Relaxed point defects in NbNaN2 (R32)

Each is one defect in a periodic cell, named by the atoms that it adds and removes. Nearby atoms may have rearranged, and its site needn't be the most stable one. Unless it was free, the lattice is the bulk crystal's, which may come from another functional.

One interstitial He atom (HeN24Na12Nb12), relaxed in r2SCAN with the lattice free:
49
Lattice="0 0 -9.6227 0 -10.3568 -3.2076 -8.9692 -5.1784 3.2076" pbc="T T T"
Nb -3.483 -9.506 -9.634
N -2.638 -7.771 -9.631
N -7.583 -12.759 -8.032
Na -6.808 -10.361 -8.037
N -2.774 -10.362 -8.031
Na -1.092 -8.483 -8.015
N -3.094 -4.988 -8.03
Na -2.32 -2.586 -8.028
He 0 0 -6.595
Nb -6.491 -12.944 -6.427
N -5.409 -11.347 -6.429
Nb -3.484 -11.21 -6.427
Nb -7.967 -6.916 -6.43
N -0.922 -6.773 -6.42
N -7.125 -5.179 -6.428
Nb -2.004 -5.175 -6.423
N -0.92 -3.578 -6.424
N -7.587 -13.131 -4.824
N -3.101 -10.163 -4.825
Na -5.569 -9.637 -4.829
N -7.258 -7.767 -4.825
Na -2.325 -7.76 -4.815
Na -5.569 -5.894 -4.82
N -3.102 -5.364 -4.822
Na -1.076 -1.883 -4.807
Nb -7.966 -12.091 -3.219
N -7.123 -10.356 -3.221
Nb -2.006 -10.356 -3.223
N -0.921 -8.76 -3.221
Nb -7.964 -8.62 -3.219
Nb -3.486 -4.326 -3.216
N -5.411 -4.186 -3.216
N -2.643 -2.591 -3.213
N -7.251 -12.946 -1.618
Na -5.562 -11.072 -1.622
N -3.098 -10.544 -1.617
N -7.578 -7.578 -1.616
Na -1.08 -7.054 -1.613
Na -6.801 -5.169 -1.599
N -2.773 -5.183 -1.614
Na -1.086 -3.312 -1.608
Nb -7.965 -13.798 -0.015
N -5.407 -9.367 -0.013
Nb -6.488 -7.769 -0.012
N -5.404 -6.172 -0.005
Nb -3.48 -6.034 -0.008
N -0.922 -1.597 -0.013
N -7.586 -7.961 1.59
Na -5.558 -4.463 1.6
